Relaxed structures: AuIn2 with Zn on 3 of 7 Au sites

The cell and atoms relaxed within their starting symmetry. The learned potential PET-MAD chose the sites of any additives.

The crystal (Au4In14Zn3), relaxed in r2SCAN:
{"group": "R3", "cell": {"a": 12.272, "c": 11.363}, "sites": [["Au", "3a", 0, 0, 0.8542], ["Au", "9b", 0.1431, 0.4284, 0.8582], ["In", "3a", 0, 0, 0.1059], ["In", "3a", 0, 0, 0.6034], ["In", "9b", 0.0462, 0.8072, 0.7724], ["In", "9b", 0.0482, 0.8081, 0.2751], ["In", "9b", 0.1436, 0.4274, 0.6068], ["In", "9b", 0.1442, 0.43, 0.1093], ["Zn", "9b", 0.0475, 0.8097, 0.5237]]}
